Relaxed structures: F-43m ZnTe(111)A on R-3m Bi2GeTe4(0001)

4 cells of ZnTe(111)A on 4 of Bi2GeTe4(0001), with [10-1] along [1-210]; the film is strained by +0.7% and +0.7% in the plane and −0.3% along its normal. The learned potential PET-MAD placed the film on the substrate, for up to three pairs of terminations. DFT then relaxed up to 6 Å on each side of the interface, with the rest of the substrate held and the rest of the film rigid, and the same atoms of each slab alone.

The interface (16 Bi, 8 Ge, 60 Te and 28 Zn atoms), relaxed in r2SCAN+rVV10:
112
Lattice="8.6652 0 0 -4.3326 7.5043 0 0 0 64" pbc="T T F"
Te 2.169 1.252 7.177
Te 6.502 1.252 7.177
Te 0.003 5.005 7.177
Te 4.336 5.005 7.177
Bi 0.006 0.002 8.92
Bi 4.338 0.002 8.92
Bi -2.161 3.754 8.92
Bi 2.172 3.754 8.92
Te 0.002 2.503 11.028
Te 4.335 2.503 11.028
Te -2.164 6.255 11.028
Te 2.168 6.255 11.028
Ge 2.166 1.251 12.665
Ge 6.499 1.251 12.665
Ge 0 5.003 12.665
Ge 4.333 5.003 12.665
Te 0 0 14.312
Te 4.333 0 14.312
Te -2.166 3.752 14.312
Te 2.166 3.752 14.312
Bi 0 2.501 16.405
Bi 4.333 2.501 16.405
Bi -2.166 6.254 16.405
Bi 2.166 6.254 16.405
Te 2.166 1.251 18.151
Te 6.499 1.251 18.151
Te 0 5.003 18.151
Te 4.333 5.003 18.151
Te 0 0 21.272
Te 4.333 0 21.272
Te -2.166 3.752 21.272
Te 2.166 3.752 21.272
Bi 0 2.501 23.017
Bi 4.333 2.501 23.017
Bi -2.166 6.254 23.017
Bi 2.166 6.254 23.017
Te 2.166 1.251 25.11
Te 6.499 1.251 25.11
Te 0 5.003 25.11
Te 4.333 5.003 25.11
Ge 0 0 26.757
Ge 4.333 0 26.757
Ge -2.166 3.752 26.757
Ge 2.166 3.752 26.757
Te 0.01 2.498 28.41
Te 4.34 2.497 28.397
Te -2.157 6.248 28.413
Te 2.174 6.247 28.41
Bi 2.126 1.231 30.499
Bi 6.525 1.235 30.497
Bi -0.003 5.005 30.481
Bi 4.329 5.046 30.498
Te -2.158 3.749 32.222
Te 2.174 3.747 32.223
Te 0.007 7.499 32.222
Te -4.329 7.501 32.289
Zn -2.019 3.829 35.188
Zn 2.046 3.817 35.184
Zn 0.003 7.33 35.189
Te 0.012 2.29 35.468
Te 4.345 2.489 35.524
Te 2.352 6.342 35.469
Te -2.355 6.358 35.467
Zn 0.011 2.492 38.108
Zn -2.159 6.244 38.106
Zn 2.176 6.242 38.108
Zn 4.343 2.49 38.192
Te 2.167 1.238 39.005
Te 6.515 1.237 39.005
Te 0.006 4.994 38.983
Te 4.34 5 39.005
Zn 2.18 1.238 41.636
Zn 6.513 1.238 41.636
Zn 0.014 4.99 41.636
Zn 4.347 4.99 41.636
Te -2.152 3.738 42.502
Te 2.18 3.738 42.502
Te -4.318 7.49 42.502
Te 0.014 7.49 42.502
Zn -2.152 3.739 45.14
Zn 2.18 3.739 45.14
Zn -4.319 7.491 45.14
Zn 0.014 7.491 45.14
Te 0.014 2.487 46.006
Te 4.347 2.487 46.006
Te -2.152 6.239 46.006
Te 2.18 6.239 46.006
Zn 0.014 2.489 48.644
Zn 4.347 2.489 48.644
Zn -2.152 6.241 48.644
Zn 2.18 6.241 48.644
Te 2.18 1.236 49.51
Te 6.513 1.236 49.51
Te 0.014 4.989 49.51
Te 4.347 4.989 49.51
Zn 2.18 1.238 52.148
Zn 6.513 1.238 52.148
Zn 0.014 4.99 52.148
Zn 4.347 4.99 52.148
Te -2.157 3.742 52.919
Te 2.179 3.75 53.026
Te 0.026 7.48 53.025
Te 4.335 7.489 53.023
Zn 6.461 3.761 55.49
Zn 2.158 3.929 55.675
Zn 0.179 7.381 55.686
Zn 4.161 7.446 55.666
Zn 2.163 1.26 56.296
Te -0.059 2.532 56.668
Te 4.392 2.476 56.725
Te -2.172 6.203 56.68
Te 2.196 6.232 56.828

The strained slab of F-43m ZnTe(111)A alone (28 Te and 28 Zn atoms), relaxed in r2SCAN+rVV10:
56
Lattice="8.6652 0 0 -4.3326 7.5043 0 0 0 34.56" pbc="T T F"
Te 0.008 2.283 6.6
Te 4.341 2.487 6.645
Zn -2.006 3.841 6.584
Zn 2.027 3.823 6.584
Te 2.35 6.342 6.601
Te -2.372 6.363 6.601
Zn -0.005 7.308 6.583
Zn 0.01 2.48 9.248
Zn -2.168 6.248 9.248
Zn 2.184 6.246 9.249
Zn 4.344 2.489 9.327
Te 0.005 4.993 10.137
Te 2.169 1.238 10.162
Te 6.513 1.237 10.162
Te 4.339 4.997 10.162
Zn 2.182 1.235 12.79
Zn 6.514 1.235 12.79
Zn 0.016 4.987 12.79
Zn 4.348 4.987 12.79
Te -2.151 3.735 13.656
Te 2.182 3.735 13.656
Te -4.317 7.487 13.656
Te 0.016 7.487 13.656
Zn -2.151 3.736 16.294
Zn 2.182 3.736 16.294
Zn -4.317 7.488 16.294
Zn 0.015 7.488 16.294
Te 0.016 2.484 17.16
Te 4.348 2.484 17.16
Te -2.151 6.236 17.16
Te 2.182 6.236 17.16
Zn 0.015 2.486 19.798
Zn 4.348 2.486 19.798
Zn -2.151 6.238 19.798
Zn 2.182 6.238 19.798
Te 2.182 1.233 20.664
Te 6.515 1.233 20.664
Te 0.016 4.985 20.664
Te 4.348 4.985 20.664
Zn 2.182 1.235 23.302
Zn 6.514 1.235 23.302
Zn 0.016 4.987 23.302
Zn 4.348 4.987 23.302
Te -2.155 3.739 24.072
Te 2.18 3.747 24.179
Te 0.028 7.477 24.179
Te 4.336 7.486 24.177
Zn 6.463 3.758 26.644
Zn 2.159 3.926 26.829
Zn 0.18 7.378 26.84
Zn 4.163 7.443 26.819
Zn 2.165 1.257 27.45
Te -0.057 2.529 27.822
Te -2.171 6.2 27.834
Te 4.394 2.473 27.879
Te 2.197 6.229 27.982

The interface (16 Bi, 8 Ge, 60 Te and 28 Zn atoms), relaxed in r2SCAN+rVV10:
112
Lattice="8.6652 0 0 -4.3326 7.5043 0 0 0 64.8" pbc="T T F"
Te 2.169 1.252 6.662
Te 6.502 1.252 6.662
Te 0.003 5.005 6.662
Te 4.336 5.005 6.662
Bi 0.006 0.002 8.405
Bi 4.338 0.002 8.405
Bi -2.161 3.754 8.405
Bi 2.172 3.754 8.405
Te 0.002 2.503 10.512
Te 4.335 2.503 10.512
Te -2.164 6.255 10.512
Te 2.168 6.255 10.512
Ge 2.166 1.251 12.149
Ge 6.499 1.251 12.149
Ge 0 5.003 12.149
Ge 4.333 5.003 12.149
Te 0 0 13.796
Te 4.333 0 13.796
Te -2.166 3.752 13.796
Te 2.166 3.752 13.796
Bi 0 2.501 15.889
Bi 4.333 2.501 15.889
Bi -2.166 6.254 15.889
Bi 2.166 6.254 15.889
Te 2.166 1.251 17.635
Te 6.499 1.251 17.635
Te 0 5.003 17.635
Te 4.333 5.003 17.635
Te 0 0 20.756
Te 4.333 0 20.756
Te -2.166 3.752 20.756
Te 2.166 3.752 20.756
Bi 0 2.501 22.502
Bi 4.333 2.501 22.502
Bi -2.166 6.254 22.502
Bi 2.166 6.254 22.502
Te 2.166 1.251 24.595
Te 6.499 1.251 24.595
Te 0 5.003 24.595
Te 4.333 5.003 24.595
Ge 0 0 26.242
Ge 4.333 0 26.242
Ge -2.166 3.752 26.242
Ge 2.166 3.752 26.242
Te 0.039 2.512 27.887
Te 4.319 2.508 27.866
Te -2.151 6.246 27.936
Te 2.175 6.212 27.875
Bi 6.464 1.228 29.903
Bi 2.159 1.266 30.003
Bi -0.005 5.001 30.017
Bi 4.315 4.996 29.993
Te 4.384 0.023 31.732
Te 8.603 0.032 31.679
Te 6.501 3.651 31.687
Te 2.179 3.746 31.788
Te -2.442 6.104 34.05
Zn 1.474 0.472 35.803
Zn -1.015 4.821 35.799
Zn 3.297 4.403 36.555
Te 1.06 3.133 36.657
Zn 5.642 0.76 36.869
Te 5.623 3.313 36.974
Te 3.505 6.963 36.993
Te -0.849 7.037 37.277
Zn 1.204 3.201 39.465
Zn 5.57 3.213 39.635
Zn 3.396 6.977 39.647
Zn -0.927 6.976 39.833
Te -0.937 1.969 40.515
Te 3.396 1.969 40.515
Te -3.103 5.721 40.515
Te 1.23 5.721 40.515
Zn -0.937 1.971 43.153
Zn 3.396 1.971 43.153
Zn -3.103 5.723 43.153
Zn 1.229 5.723 43.153
Te 1.23 0.718 44.019
Te 5.562 0.718 44.019
Te -0.937 4.47 44.019
Te 3.396 4.47 44.019
Zn 1.229 0.72 46.657
Zn 5.562 0.72 46.657
Zn -0.937 4.472 46.657
Zn 3.396 4.472 46.657
Te 1.23 3.22 47.523
Te 5.562 3.22 47.523
Te -0.937 6.972 47.523
Te 3.396 6.972 47.523
Zn 1.229 3.221 50.161
Zn 5.562 3.221 50.161
Zn -0.937 6.973 50.161
Zn 3.396 6.973 50.161
Te -0.937 1.969 51.027
Te 3.396 1.969 51.027
Te -3.103 5.721 51.027
Te 1.23 5.721 51.027
Zn -0.947 1.988 53.665
Zn 3.384 1.969 53.656
Zn -3.098 5.711 53.665
Zn 1.199 5.709 53.664
Te 1.205 0.708 54.535
Te 5.563 0.707 54.531
Te -0.95 4.469 54.503
Te 3.382 4.484 54.534
Zn 1.717 1.009 57.093
Zn 5.039 1.007 57.085
Zn 3.374 3.887 57.091
Zn -0.96 4.471 57.131
Te 1.162 3.245 58.224
Te 5.589 3.244 58.23
Te -0.956 6.919 58.225

The strained slab of F-43m ZnTe(111)A alone (28 Te and 28 Zn atoms), relaxed in r2SCAN+rVV10:
56
Lattice="8.6652 0 0 -4.3326 7.5043 0 0 0 38.4" pbc="T T F"
Te -2.304 6.188 7.002
Zn 1.487 0.364 8.876
Zn -1.103 4.89 8.874
Te 0.985 3.096 9.794
Zn 3.21 4.361 9.79
Zn 5.634 0.763 10.018
Te 5.584 3.325 10.102
Te 3.491 6.935 10.118
Te -0.862 7.034 10.428
Zn 1.174 3.189 12.586
Zn 5.551 3.207 12.768
Zn 3.379 6.969 12.777
Zn -0.951 6.965 12.978
Te -0.959 1.959 13.647
Te 3.374 1.959 13.647
Te -3.125 5.712 13.647
Te 1.207 5.712 13.647
Zn -0.959 1.961 16.285
Zn 3.373 1.961 16.285
Zn -3.125 5.713 16.285
Zn 1.207 5.713 16.285
Te 1.207 0.709 17.151
Te 5.54 0.709 17.151
Te -0.959 4.461 17.151
Te 3.374 4.461 17.151
Zn 1.207 0.71 19.789
Zn 5.54 0.71 19.789
Zn -0.959 4.462 19.789
Zn 3.373 4.462 19.789
Te 1.207 3.21 20.655
Te 5.54 3.21 20.655
Te -0.959 6.962 20.655
Te 3.374 6.962 20.655
Zn 1.207 3.212 23.293
Zn 5.54 3.212 23.293
Zn -0.959 6.964 23.293
Zn 3.373 6.964 23.293
Te -0.959 1.959 24.159
Te 3.374 1.959 24.159
Te -3.125 5.712 24.159
Te 1.207 5.712 24.159
Zn -0.97 1.978 26.797
Zn 3.361 1.96 26.788
Zn -3.12 5.702 26.797
Zn 1.177 5.7 26.796
Te -0.972 4.459 27.635
Te 1.183 0.699 27.667
Te 5.541 0.698 27.663
Te 3.36 4.475 27.666
Zn 1.695 1 30.225
Zn 5.016 0.997 30.217
Zn 3.352 3.877 30.223
Zn -0.982 4.462 30.263
Te 1.14 3.236 31.356
Te 5.566 3.234 31.362
Te -0.978 6.909 31.357
